Relaxed structures from a DFT study of O on C's site at the Si core of the basal 90° Shockley partial in SiC (P63mc)

They can include metastable forms and reference structures, such as a clean host or a free molecule. Learned potentials proposed many of the starting structures, and made any amorphous part.

The defect in the dipole's cell (C447OSi448), relaxed in r2SCAN:
896
Lattice="19.5527 -20.1928 -1.5565 17.7566 20.1928 1.5522 0 0 12.3107" pbc="T T T"
Si 8.978 -2.387 -0.186
C 8.894 -5.504 -0.064
C 17.572 -17.966 -0.015
Si 19.365 -17.343 -0.009
C 19.45 -15.45 -0.01
Si 15.933 -14.797 -0.012
Si 21.24 -14.825 -0.011
C 15.967 -12.906 -0.011
C 21.282 -12.922 -0.012
Si 14.203 -12.277 -0.013
Si 19.511 -12.288 -0.011
Si 24.852 -12.315 -0.017
C 14.205 -10.403 -0.013
C 19.522 -10.395 -0.011
C 24.867 -10.405 -0.01
Si 12.43 -9.792 -0.015
Si 17.745 -9.764 -0.01
Si 23.086 -9.759 -0.009
Si 28.436 -9.772 -0.013
C 12.415 -7.917 -0.02
C 17.726 -7.871 -0.009
C 23.083 -7.85 -0.004
C 28.448 -7.848 -0.004
Si 8.886 -7.353 -0.036
Si 14.175 -7.283 -0.012
Si 19.497 -7.238 -0.006
Si 24.867 -7.209 -0.001
Si 30.238 -7.216 -0.013
C 14.136 -5.405 -0.008
C 19.446 -5.346 -0.004
C 24.856 -5.304 0.015
C 30.268 -5.298 -0.016
Si 10.649 -4.888 -0.02
Si 5.411 -4.811 -0.022
Si 15.881 -4.747 -0.005
Si 21.215 -4.703 -0.001
Si 26.674 -4.687 0.034
Si 32.086 -4.695 -0.009
C 10.657 -3.056 -0.009
C 5.493 -2.925 -0.019
C 15.78 -2.855 0.001
C 21.101 -2.803 -0.001
C 32.169 -2.789 -0.015
Si 13.994 -2.254 0.003
Si 3.792 -2.237 0.01
Si 19.279 -2.193 -0.002
Si 30.381 -2.121 -0.022
C 13.787 -0.366 0.027
C 19.06 -0.304 -0.005
C 36.008 -0.304 -0.006
C 26.707 -2.817 0.099
C 4.055 -0.345 0.071
Si 5.932 0.243 0.122
Si 11.992 0.228 0.07
Si 24.904 -2.138 0.199
Si 27.123 0.534 0.329
Si 9.407 0.203 1.201
Si 25.066 0.323 1.307
C 8.075 -3.027 1.362
C 8.967 2.093 1.413
C 20.227 -17.98 1.533
Si 22.036 -17.363 1.536
C 22.116 -15.467 1.53
C 16.8 -15.434 1.526
Si 23.917 -14.854 1.523
Si 18.58 -14.809 1.527
C 13.322 -12.886 1.526
C 18.621 -12.913 1.527
C 23.952 -12.943 1.524
Si 16.855 -12.282 1.527
Si 22.178 -12.297 1.527
C 11.549 -10.414 1.524
C 16.861 -10.398 1.527
C 22.192 -10.397 1.53
C 27.542 -10.418 1.527
Si 9.773 -9.808 1.521
Si 15.086 -9.777 1.526
Si 20.409 -9.764 1.53
Si 25.763 -9.764 1.53
C 9.768 -7.943 1.51
C 15.068 -7.893 1.526
C 20.394 -7.865 1.533
C 25.769 -7.846 1.538
Si 11.533 -7.326 1.525
Si 16.83 -7.255 1.53
Si 22.171 -7.233 1.533
Si 27.56 -7.213 1.548
C 6.26 -5.454 1.515
C 11.514 -5.464 1.529
C 16.78 -5.369 1.533
C 22.125 -5.344 1.535
Si 8.033 -4.876 1.456
Si 13.247 -4.787 1.53
Si 18.536 -4.723 1.534
Si 23.904 -4.699 1.549
Si 29.396 -4.671 1.543
C 2.89 -2.869 1.541
C 13.173 -2.896 1.542
C 18.422 -2.828 1.536
C 29.479 -2.772 1.549
Si 6.375 -2.358 1.526
Si 11.4 -2.312 1.526
Si 16.617 -2.215 1.542
Si 21.982 -2.178 1.525
Si 33.119 -2.177 1.529
C 21.742 -0.27 1.492
C 33.355 -0.284 1.501
Si 19.899 0.342 1.533
Si 35.157 0.335 1.524
Si 29.898 0.39 1.516
C 14.38 2.178 1.549
C 19.712 2.233 1.54
C 24.877 2.292 1.524
Si 5.179 2.795 1.544
Si 10.751 2.755 1.515
Si 16.149 2.825 1.544
Si 21.44 2.911 1.549
Si 31.846 2.889 1.541
C 5.246 4.695 1.536
C 10.687 4.657 1.531
C 16.064 4.715 1.54
C 21.382 4.781 1.548
C 31.914 4.776 1.541
Si 7.054 5.304 1.509
Si 12.468 5.314 1.539
Si 17.832 5.363 1.541
Si 23.142 5.413 1.548
Si 28.412 5.445 1.543
C 7.077 7.224 1.528
C 12.444 7.224 1.54
C 17.796 7.257 1.541
C 23.115 7.29 1.543
C 28.419 7.314 1.539
Si 10.655 7.849 1.538
Si 16.011 7.873 1.542
Si 21.339 7.896 1.542
Si 26.648 7.915 1.545
C 10.661 9.765 1.544
C 16.007 9.767 1.543
C 21.329 9.772 1.541
C 26.644 9.776 1.536
Si 14.229 10.402 1.544
Si 19.558 10.402 1.542
Si 24.868 10.386 1.538
C 14.254 12.308 1.548
C 19.573 12.291 1.544
C 24.869 12.253 1.534
Si 16.042 12.931 1.547
Si 21.349 12.902 1.541
C 16.098 14.825 1.55
C 21.392 14.784 1.542
Si 17.894 15.452 1.55
C 27.579 -5.309 1.568
C 23.793 -2.829 1.575
Si 27.688 -2.126 1.609
C 11.158 -0.422 1.592
C 1.343 -0.316 1.551
C 16.396 -0.329 1.557
Si 3.151 0.303 1.568
Si 14.572 0.285 1.582
C 3.35 2.193 1.551
C 30.069 2.283 1.551
Si 26.623 2.952 1.587
C 26.648 4.823 1.565
C 18.006 17.347 1.555
Si 16.257 17.994 1.553
C 28.107 -0.249 1.709
C 6.747 -0.523 1.758
C 8.279 -0.528 2.472
Si 8.812 -2.358 2.905
Si 8.886 -7.34 3.044
C 8.882 -5.479 3.019
Si 10.622 -4.832 3.049
C 24.385 -0.256 2.991
C 30.801 -0.254 3.006
Si 22.557 0.374 3.045
Si 32.55 0.358 3.048
Si 7.94 2.717 2.972
C 7.953 4.638 3.026
C 17.568 -17.965 3.064
Si 19.361 -17.342 3.069
C 19.448 -15.449 3.067
Si 15.943 -14.784 3.066
Si 21.237 -14.824 3.067
C 15.974 -12.899 3.067
C 21.28 -12.922 3.066
Si 14.206 -12.279 3.066
Si 19.509 -12.289 3.068
Si 24.854 -12.316 3.061
C 14.207 -10.405 3.066
C 19.521 -10.397 3.069
C 24.868 -10.406 3.069
Si 12.433 -9.797 3.062
Si 17.744 -9.766 3.068
Si 23.086 -9.76 3.07
Si 28.436 -9.772 3.07
C 12.422 -7.928 3.058
C 17.725 -7.872 3.069
C 23.08 -7.85 3.073
C 28.45 -7.849 3.085
Si 14.177 -7.284 3.063
Si 19.495 -7.24 3.071
Si 24.866 -7.211 3.077
Si 30.24 -7.215 3.082
C 14.139 -5.406 3.065
C 19.445 -5.347 3.073
C 24.842 -5.305 3.086
C 30.272 -5.3 3.093
Si 5.412 -4.816 3.064
Si 15.881 -4.746 3.072
Si 21.214 -4.705 3.07
Si 32.093 -4.702 3.079
Si 26.631 -4.639 3.082
C 5.498 -2.939 3.072
C 10.579 -2.937 3.056
C 15.777 -2.852 3.078
C 21.101 -2.803 3.066
C 32.19 -2.806 3.084
C 26.581 -2.707 3.082
Si 3.787 -2.247 3.08
Si 13.985 -2.248 3.085
Si 19.28 -2.197 3.072
Si 24.681 -2.137 3.068
Si 30.421 -2.121 3.076
C 13.703 -0.366 3.139
C 3.973 -0.349 3.11
C 19.061 -0.31 3.064
C 35.997 -0.302 3.075
Si 5.766 0.24 3.146
Si 0.501 0.321 3.093
Si 17.253 0.315 3.081
C 6.067 2.13 3.067
C 11.661 2.118 3.086
C 17.066 2.208 3.08
C 22.336 2.258 3.073
C 32.7 2.252 3.073
C 27.511 2.368 3.137
Si 13.451 2.782 3.089
Si 18.816 2.851 3.079
Si 24.067 2.906 3.069
Si 34.477 2.869 3.075
Si 29.261 2.992 3.085
C 13.375 4.68 3.079
C 18.735 4.738 3.079
C 24.025 4.79 3.088
C 29.291 4.845 3.078
Si 9.757 5.275 3.065
Si 15.154 5.337 3.081
Si 20.491 5.392 3.084
Si 25.775 5.436 3.098
Si 31.062 5.432 3.079
C 9.758 7.203 3.076
C 15.121 7.24 3.081
C 20.458 7.276 3.082
C 25.767 7.306 3.086
Si 7.978 7.856 3.071
Si 13.332 7.859 3.081
Si 18.679 7.887 3.08
Si 23.993 7.907 3.081
Si 29.306 7.914 3.079
C 13.333 9.765 3.084
C 18.671 9.772 3.081
C 23.984 9.773 3.077
Si 11.554 10.413 3.084
Si 16.898 10.403 3.082
Si 22.212 10.395 3.079
C 11.572 12.336 3.089
C 16.92 12.3 3.085
C 22.219 12.275 3.079
Si 13.369 12.948 3.087
Si 18.701 12.921 3.084
Si 23.993 12.871 3.072
C 13.416 14.848 3.088
C 18.756 14.81 3.087
Si 20.541 15.43 3.084
Si 15.225 15.467 3.089
C 15.331 17.365 3.09
Si 18.912 17.98 3.095
Si 11.822 0.219 3.187
Si 27.853 0.555 3.43
Si 8.341 0.212 4.293
C 8.061 -3.006 4.495
Si 29.953 0.532 4.467
C 8.795 2.079 4.503
C 20.225 -17.978 4.607
Si 22.033 -17.36 4.611
C 22.115 -15.465 4.604
C 16.799 -15.436 4.605
Si 23.916 -14.851 4.598
Si 18.579 -14.81 4.607
C 13.32 -12.891 4.605
C 18.621 -12.914 4.607
C 23.952 -12.941 4.6
Si 16.855 -12.282 4.607
Si 22.177 -12.297 4.605
C 11.55 -10.412 4.601
C 16.861 -10.397 4.607
C 22.192 -10.396 4.608
C 27.54 -10.419 4.604
Si 9.774 -9.808 4.595
Si 15.086 -9.775 4.605
Si 20.411 -9.761 4.608
Si 25.762 -9.76 4.609
C 9.769 -7.945 4.582
C 15.067 -7.89 4.604
C 20.397 -7.859 4.61
C 25.765 -7.838 4.618
Si 11.532 -7.323 4.588
Si 16.829 -7.255 4.608
Si 22.175 -7.223 4.611
Si 27.549 -7.189 4.62
C 6.261 -5.46 4.596
C 11.513 -5.458 4.582
C 16.78 -5.369 4.61
C 22.132 -5.324 4.614
C 27.542 -5.254 4.634
Si 8.024 -4.867 4.555
Si 13.254 -4.798 4.604
Si 18.536 -4.724 4.612
Si 23.912 -4.675 4.621
Si 29.344 -4.613 4.615
C 2.893 -2.863 4.621
C 13.188 -2.918 4.613
C 18.424 -2.829 4.613
C 23.818 -2.774 4.63
C 29.341 -2.639 4.61
Si 11.42 -2.365 4.626
Si 6.379 -2.299 4.608
Si 16.621 -2.216 4.616
Si 21.963 -2.17 4.609
Si 33.13 -2.177 4.611
C 1.358 -0.316 4.641
C 16.413 -0.329 4.62
C 21.693 -0.288 4.571
C 33.352 -0.284 4.604
Si 14.599 0.287 4.638
Si 19.895 0.334 4.599
Si 35.152 0.337 4.616
Si 25.105 0.383 4.583
C 3.364 2.188 4.635
C 14.396 2.18 4.622
C 19.713 2.226 4.613
C 24.946 2.281 4.618
C 30.128 2.384 4.614
Si 10.682 2.682 4.598
Si 5.199 2.78 4.628
Si 16.157 2.827 4.619
Si 21.454 2.874 4.611
Si 31.88 2.932 4.614
C 10.653 4.616 4.61
C 5.253 4.685 4.617
C 16.068 4.716 4.618
C 21.386 4.759 4.616
C 26.655 4.829 4.642
C 31.933 4.805 4.616
Si 7.061 5.29 4.589
Si 12.45 5.294 4.615
Si 17.834 5.363 4.617
Si 23.138 5.415 4.615
Si 28.419 5.443 4.626
C 7.079 7.216 4.606
C 12.436 7.213 4.618
C 17.796 7.257 4.618
C 23.112 7.292 4.617
C 28.423 7.312 4.621
Si 10.653 7.849 4.615
Si 16.012 7.873 4.619
Si 21.338 7.898 4.619
Si 26.649 7.912 4.621
C 10.661 9.765 4.621
C 16.007 9.767 4.621
C 21.328 9.773 4.618
C 26.644 9.773 4.613
Si 14.23 10.404 4.622
Si 19.557 10.402 4.62
Si 24.87 10.387 4.614
C 14.254 12.31 4.625
C 19.573 12.291 4.622
C 24.87 12.257 4.61
Si 16.042 12.932 4.624
Si 21.348 12.902 4.619
C 16.098 14.826 4.627
C 21.391 14.782 4.621
Si 17.894 15.453 4.627
C 18.005 17.351 4.633
Si 16.254 17.995 4.631
Si 27.381 -2.075 4.675
C 6.595 -0.403 4.688
Si 3.178 0.298 4.667
Si 26.657 2.966 4.664
C 11.028 -0.536 4.835
C 26.879 -0.242 4.793
C 9.486 -0.556 5.512
Si 8.978 -2.387 5.97
C 17.572 -17.966 6.141
Si 19.365 -17.343 6.146
C 19.45 -15.449 6.145
Si 15.934 -14.796 6.143
Si 21.24 -14.824 6.145
C 15.968 -12.906 6.144
C 21.282 -12.922 6.145
Si 14.204 -12.276 6.143
Si 19.511 -12.288 6.145
Si 24.852 -12.313 6.139
C 14.205 -10.402 6.142
C 19.522 -10.395 6.147
C 24.866 -10.401 6.147
Si 12.43 -9.791 6.14
Si 17.744 -9.764 6.146
Si 23.085 -9.756 6.147
Si 28.434 -9.768 6.143
C 12.416 -7.916 6.136
C 17.726 -7.871 6.147
Si 8.886 -7.353 6.119
Si 14.176 -7.282 6.143
Si 19.496 -7.238 6.149
Si 30.238 -7.212 6.142
C 8.894 -5.503 6.091
C 14.137 -5.405 6.147
C 30.266 -5.295 6.139
Si 10.649 -4.888 6.136
Si 5.411 -4.81 6.133
Si 32.085 -4.693 6.146
C 10.657 -3.057 6.146
C 5.493 -2.925 6.136
C 32.165 -2.787 6.141
Si 30.375 -2.114 6.129
C 19.057 -0.308 6.149
C 24.227 -0.26 6.103
C 36.006 -0.303 6.149
C 30.631 -0.221 6.077
Si 22.486 0.357 6.123
Si 32.487 0.368 6.123
C 11.688 2.119 6.141
C 22.337 2.253 6.145
Si 7.951 2.72 6.091
Si 24.057 2.939 6.138
C 7.956 4.641 6.126
C 24.021 4.807 6.15
Si 9.757 5.279 6.145
Si 7.977 7.857 6.149
C 23.079 -7.844 6.152
C 28.447 -7.84 6.152
Si 24.863 -7.2 6.157
C 19.445 -5.347 6.152
C 24.835 -5.288 6.169
Si 15.883 -4.747 6.15
Si 21.212 -4.702 6.154
Si 26.625 -4.625 6.194
C 15.784 -2.855 6.157
C 21.097 -2.804 6.154
Si 13.996 -2.254 6.159
Si 3.792 -2.237 6.166
Si 19.276 -2.194 6.153
Si 24.648 -2.116 6.19
C 13.789 -0.367 6.181
C 4.055 -0.345 6.226
Si 11.993 0.228 6.225
Si 0.495 0.323 6.167
Si 17.243 0.314 6.163
C 6.097 2.139 6.184
C 17.064 2.207 6.16
C 27.504 2.35 6.22
C 32.69 2.254 6.152
Si 13.463 2.794 6.152
Si 18.818 2.848 6.154
Si 29.259 2.943 6.169
Si 34.474 2.866 6.156
C 13.38 4.687 6.155
C 18.736 4.735 6.155
C 29.287 4.816 6.164
Si 15.156 5.34 6.155
Si 20.495 5.382 6.154
Si 25.778 5.442 6.173
Si 31.057 5.422 6.157
C 9.758 7.206 6.153
C 15.122 7.241 6.157
C 20.46 7.27 6.156
C 25.767 7.31 6.163
Si 13.333 7.858 6.156
Si 18.68 7.885 6.157
Si 23.992 7.907 6.156
Si 29.308 7.918 6.157
C 13.335 9.763 6.159
C 18.672 9.77 6.158
C 23.984 9.773 6.153
Si 11.557 10.409 6.161
Si 16.898 10.402 6.16
Si 22.212 10.396 6.156
C 11.58 12.325 6.168
C 16.92 12.3 6.162
C 22.219 12.274 6.156
Si 13.372 12.946 6.167
Si 18.701 12.922 6.161
Si 23.994 12.868 6.151
C 13.423 14.845 6.171
C 18.756 14.812 6.164
Si 20.541 15.433 6.163
Si 15.228 15.466 6.168
C 15.337 17.364 6.171
Si 18.914 17.981 6.175
C 26.57 -2.689 6.255
Si 5.932 0.243 6.278
Si 27.158 0.533 6.52
Si 9.408 0.203 7.356
C 8.075 -3.027 7.517
Si 8.033 -4.876 7.611
Si 25.065 0.548 7.551
C 8.967 2.093 7.568
C 20.227 -17.98 7.688
Si 22.036 -17.363 7.692
C 22.116 -15.467 7.685
C 16.801 -15.434 7.682
Si 23.917 -14.853 7.678
Si 18.58 -14.809 7.683
C 13.323 -12.885 7.682
C 18.621 -12.912 7.684
C 23.952 -12.942 7.679
Si 16.855 -12.282 7.683
Si 22.177 -12.295 7.683
C 11.55 -10.41 7.68
C 16.861 -10.397 7.683
C 22.192 -10.394 7.686
C 27.54 -10.416 7.68
Si 9.774 -9.807 7.676
Si 15.086 -9.776 7.682
Si 20.411 -9.759 7.686
Si 25.761 -9.757 7.686
C 9.768 -7.942 7.665
C 15.068 -7.892 7.681
C 20.397 -7.858 7.688
C 25.765 -7.833 7.695
Si 11.533 -7.325 7.68
Si 16.83 -7.254 7.686
Si 22.174 -7.221 7.691
Si 27.554 -7.196 7.695
C 6.26 -5.454 7.67
C 11.514 -5.464 7.684
C 16.782 -5.368 7.69
C 22.129 -5.323 7.697
C 27.565 -5.276 7.707
Si 13.248 -4.787 7.685
Si 18.538 -4.722 7.692
Si 23.903 -4.668 7.71
Si 29.39 -4.663 7.692
C 2.89 -2.869 7.697
C 13.174 -2.896 7.697
C 18.428 -2.828 7.696
C 23.789 -2.77 7.728
C 29.459 -2.765 7.692
Si 6.375 -2.358 7.681
Si 11.401 -2.312 7.681
Si 16.62 -2.215 7.699
Si 21.952 -2.167 7.702
Si 33.118 -2.176 7.683
C 11.158 -0.422 7.747
C 1.343 -0.316 7.706
C 16.395 -0.329 7.712
C 21.687 -0.282 7.681
C 33.352 -0.282 7.656
Si 3.151 0.303 7.723
Si 14.572 0.285 7.737
Si 19.89 0.337 7.69
Si 35.155 0.336 7.68
Si 29.914 0.391 7.678
C 3.35 2.193 7.706
C 14.379 2.178 7.704
C 19.718 2.229 7.692
C 30.074 2.284 7.708
C 24.898 2.397 7.695
Si 5.179 2.795 7.7
Si 10.751 2.755 7.67
Si 16.148 2.825 7.697
Si 21.459 2.879 7.685
Si 31.85 2.891 7.696
Si 26.654 2.99 7.749
C 5.246 4.695 7.692
C 10.686 4.657 7.686
C 16.063 4.715 7.695
C 21.388 4.762 7.692
C 26.659 4.846 7.724
C 31.915 4.777 7.696
Si 7.054 5.304 7.665
Si 12.467 5.314 7.694
Si 17.832 5.362 7.693
Si 23.139 5.417 7.694
Si 28.421 5.456 7.699
C 7.076 7.225 7.684
C 12.443 7.224 7.696
C 17.795 7.257 7.695
C 23.114 7.293 7.696
C 28.424 7.321 7.695
Si 10.654 7.85 7.694
Si 16.011 7.873 7.696
Si 21.339 7.898 7.693
Si 26.65 7.918 7.699
C 10.659 9.767 7.699
C 16.007 9.767 7.698
C 21.329 9.774 7.694
C 26.644 9.778 7.69
Si 14.23 10.401 7.7
Si 19.558 10.402 7.697
Si 24.868 10.386 7.692
C 14.255 12.307 7.704
C 19.573 12.292 7.699
C 24.868 12.253 7.688
Si 16.042 12.931 7.702
Si 21.349 12.903 7.696
C 16.099 14.825 7.705
C 21.392 14.784 7.698
Si 17.894 15.452 7.705
C 18.006 17.348 7.711
Si 16.257 17.995 7.708
Si 27.666 -2.102 7.767
C 6.747 -0.523 7.914
C 28.142 -0.244 7.891
C 8.28 -0.528 8.627
Si 8.812 -2.358 9.06
Si 7.94 2.717 9.127
C 17.568 -17.965 9.22
Si 19.361 -17.342 9.224
C 19.448 -15.449 9.223
Si 15.943 -14.785 9.222
Si 21.237 -14.823 9.222
C 15.973 -12.899 9.222
C 21.28 -12.921 9.221
Si 14.206 -12.279 9.223
Si 19.51 -12.287 9.223
Si 24.854 -12.315 9.215
C 14.207 -10.405 9.222
C 19.522 -10.393 9.225
C 24.867 -10.404 9.223
Si 12.433 -9.796 9.219
Si 17.745 -9.765 9.224
Si 23.087 -9.755 9.225
Si 28.436 -9.771 9.22
C 12.422 -7.927 9.214
C 17.727 -7.87 9.225
C 23.082 -7.842 9.23
C 28.451 -7.849 9.227
Si 8.886 -7.339 9.199
Si 14.178 -7.284 9.219
Si 19.498 -7.235 9.228
Si 24.864 -7.195 9.238
Si 30.24 -7.215 9.232
C 8.883 -5.479 9.174
C 14.139 -5.406 9.22
C 19.45 -5.343 9.232
C 24.839 -5.278 9.248
C 30.272 -5.298 9.24
Si 5.412 -4.816 9.22
Si 10.622 -4.832 9.204
Si 15.881 -4.745 9.227
Si 21.219 -4.695 9.241
Si 32.093 -4.701 9.231
Si 26.632 -4.635 9.239
C 5.498 -2.939 9.228
C 10.579 -2.937 9.211
C 15.778 -2.851 9.234
C 32.187 -2.805 9.234
C 26.586 -2.699 9.243
Si 3.787 -2.247 9.236
Si 13.985 -2.248 9.241
Si 19.282 -2.194 9.239
Si 24.699 -2.106 9.247
Si 30.417 -2.119 9.226
C 19.046 -0.309 9.224
C 30.803 -0.251 9.173
C 35.997 -0.302 9.23
C 24.387 -0.215 9.159
Si 0.501 0.321 9.248
Si 17.245 0.315 9.238
Si 22.535 0.387 9.191
Si 32.552 0.359 9.208
C 6.067 2.13 9.223
C 11.661 2.118 9.241
C 17.063 2.209 9.233
C 22.341 2.272 9.233
C 32.702 2.252 9.23
Si 13.451 2.782 9.243
Si 18.812 2.854 9.225
Si 34.478 2.869 9.231
Si 24.057 2.961 9.236
Si 29.268 2.991 9.243
C 7.952 4.638 9.182
C 13.375 4.68 9.235
C 18.734 4.741 9.23
C 24.021 4.822 9.245
C 29.293 4.845 9.235
Si 9.757 5.276 9.22
Si 15.154 5.337 9.235
Si 20.49 5.395 9.225
Si 31.064 5.432 9.235
C 9.757 7.204 9.231
C 15.121 7.24 9.236
C 20.458 7.278 9.23
C 25.767 7.318 9.241
Si 7.976 7.858 9.226
Si 13.332 7.859 9.237
Si 18.679 7.888 9.233
Si 23.992 7.911 9.236
Si 29.309 7.919 9.235
C 13.334 9.765 9.239
C 18.671 9.772 9.235
C 23.983 9.776 9.232
Si 11.555 10.414 9.238
Si 16.898 10.403 9.237
Si 22.211 10.397 9.233
C 11.574 12.337 9.242
C 16.92 12.3 9.24
C 22.219 12.276 9.234
Si 13.37 12.949 9.241
Si 18.701 12.922 9.239
Si 23.993 12.871 9.227
C 13.417 14.849 9.242
C 18.756 14.811 9.242
Si 20.541 15.43 9.24
Si 15.225 15.467 9.243
C 15.33 17.366 9.244
C 21.112 -2.797 9.253
C 13.702 -0.366 9.294
C 3.973 -0.349 9.265
Si 5.766 0.24 9.301
Si 11.822 0.219 9.342
C 27.515 2.366 9.298
Si 25.779 5.454 9.255
Si 18.912 17.981 9.25
Si 27.84 0.543 9.602
Si 8.341 0.212 10.449
Si 29.947 0.524 10.636
C 9.769 -7.945 10.738
Si 11.532 -7.323 10.744
C 11.512 -5.458 10.737
Si 8.024 -4.867 10.711
C 8.061 -3.006 10.651
C 21.691 -0.265 10.734
Si 19.875 0.343 10.748
Si 25.102 0.479 10.695
C 8.795 2.08 10.658
Si 7.061 5.291 10.744
C 20.226 -17.979 10.762
Si 22.033 -17.36 10.766
C 22.115 -15.465 10.759
C 16.798 -15.436 10.761
Si 23.916 -14.851 10.753
Si 18.579 -14.81 10.762
C 13.319 -12.892 10.761
C 18.62 -12.913 10.762
C 23.952 -12.941 10.754
Si 16.855 -12.282 10.762
Si 22.177 -12.296 10.759
C 11.55 -10.412 10.758
C 16.861 -10.397 10.762
C 22.193 -10.395 10.762
C 27.541 -10.418 10.757
Si 9.774 -9.808 10.752
Si 15.086 -9.775 10.76
Si 20.414 -9.757 10.763
Si 25.762 -9.761 10.762
C 15.067 -7.89 10.76
C 20.403 -7.853 10.766
C 25.767 -7.842 10.769
Si 16.83 -7.254 10.763
Si 22.184 -7.212 10.771
Si 27.555 -7.204 10.765
C 6.261 -5.46 10.752
C 16.78 -5.368 10.766
C 22.15 -5.306 10.778
C 27.556 -5.288 10.771
Si 13.253 -4.798 10.759
Si 18.536 -4.722 10.77
Si 23.936 -4.631 10.806
Si 29.349 -4.624 10.766
C 2.893 -2.863 10.776
C 13.187 -2.918 10.768
C 18.422 -2.828 10.773
C 29.353 -2.644 10.76
Si 11.419 -2.365 10.781
Si 6.379 -2.299 10.764
Si 16.619 -2.215 10.774
Si 21.998 -2.153 10.797
Si 33.129 -2.177 10.765
Si 27.404 -2.11 10.837
C 6.595 -0.403 10.843
C 1.358 -0.316 10.796
C 16.408 -0.328 10.778
C 33.354 -0.284 10.762
Si 3.178 0.298 10.822
Si 14.596 0.288 10.795
Si 35.154 0.336 10.772
C 3.365 2.188 10.79
C 14.396 2.181 10.777
C 19.703 2.236 10.762
C 24.951 2.339 10.763
C 30.126 2.376 10.771
Si 10.682 2.682 10.754
Si 5.2 2.781 10.783
Si 16.156 2.828 10.773
Si 21.429 2.918 10.751
Si 31.879 2.929 10.77
Si 26.67 2.994 10.82
C 10.653 4.617 10.765
C 5.253 4.685 10.772
C 16.069 4.717 10.772
C 21.378 4.786 10.762
C 26.66 4.847 10.797
C 31.932 4.803 10.773
Si 12.45 5.294 10.771
Si 17.835 5.365 10.771
Si 23.134 5.431 10.776
Si 28.424 5.451 10.783
C 7.079 7.217 10.761
C 12.436 7.213 10.773
C 17.797 7.258 10.773
C 23.112 7.302 10.775
C 28.425 7.318 10.775
Si 10.653 7.849 10.771
Si 16.012 7.874 10.774
Si 21.336 7.901 10.772
Si 26.65 7.916 10.779
C 10.661 9.765 10.775
C 16.007 9.768 10.776
C 21.327 9.775 10.773
C 26.644 9.776 10.769
Si 14.23 10.404 10.777
Si 19.556 10.403 10.775
Si 24.869 10.388 10.77
C 14.254 12.31 10.78
C 19.572 12.291 10.777
C 24.869 12.258 10.766
Si 16.042 12.932 10.779
Si 21.348 12.902 10.774
C 16.098 14.826 10.781
C 21.391 14.782 10.776
Si 17.894 15.453 10.782
C 18.005 17.351 10.788
Si 16.253 17.995 10.785
C 23.884 -2.691 10.856
C 11.028 -0.535 10.991
C 26.812 -0.263 10.956
C 9.485 -0.556 11.668
O 24.02 0.241 12.072
C 30.633 -0.226 12.237
Si 22.359 0.512 12.245
Si 7.951 2.72 12.246
Si 0.496 0.323 12.323
Si 17.24 0.316 12.321
Si 32.489 0.367 12.281
C 6.097 2.139 12.339
C 11.688 2.119 12.297
C 17.062 2.208 12.316
C 22.282 2.344 12.298
C 32.689 2.253 12.308
Si 13.463 2.794 12.307
Si 18.814 2.853 12.31
Si 24.052 2.944 12.314
Si 29.253 2.942 12.324
Si 34.473 2.866 12.312
C 7.956 4.642 12.281
C 13.38 4.687 12.31
C 18.735 4.739 12.311
C 24.019 4.812 12.309
C 29.286 4.816 12.319
Si 9.758 5.279 12.3
Si 15.157 5.34 12.31
Si 20.491 5.393 12.312
Si 25.776 5.445 12.332
Si 31.056 5.422 12.314
C 9.759 7.205 12.308
C 15.123 7.241 12.312
C 20.459 7.276 12.312
C 25.767 7.312 12.319
Si 7.977 7.857 12.303
Si 13.333 7.858 12.311
Si 18.679 7.887 12.313
Si 23.992 7.909 12.315
Si 29.307 7.917 12.314
C 13.335 9.763 12.314
C 18.671 9.772 12.314
C 23.984 9.775 12.31
Si 11.557 10.409 12.316
Si 16.897 10.403 12.315
Si 22.212 10.396 12.312
C 11.578 12.325 12.321
C 16.92 12.301 12.318
C 22.219 12.274 12.312
Si 13.371 12.946 12.321
Si 18.701 12.922 12.317
Si 23.994 12.868 12.307
C 13.422 14.845 12.324
C 18.756 14.812 12.319
Si 20.541 15.433 12.318
Si 15.228 15.466 12.322
C 15.337 17.364 12.325
Si 18.914 17.981 12.33
C 27.502 2.347 12.364
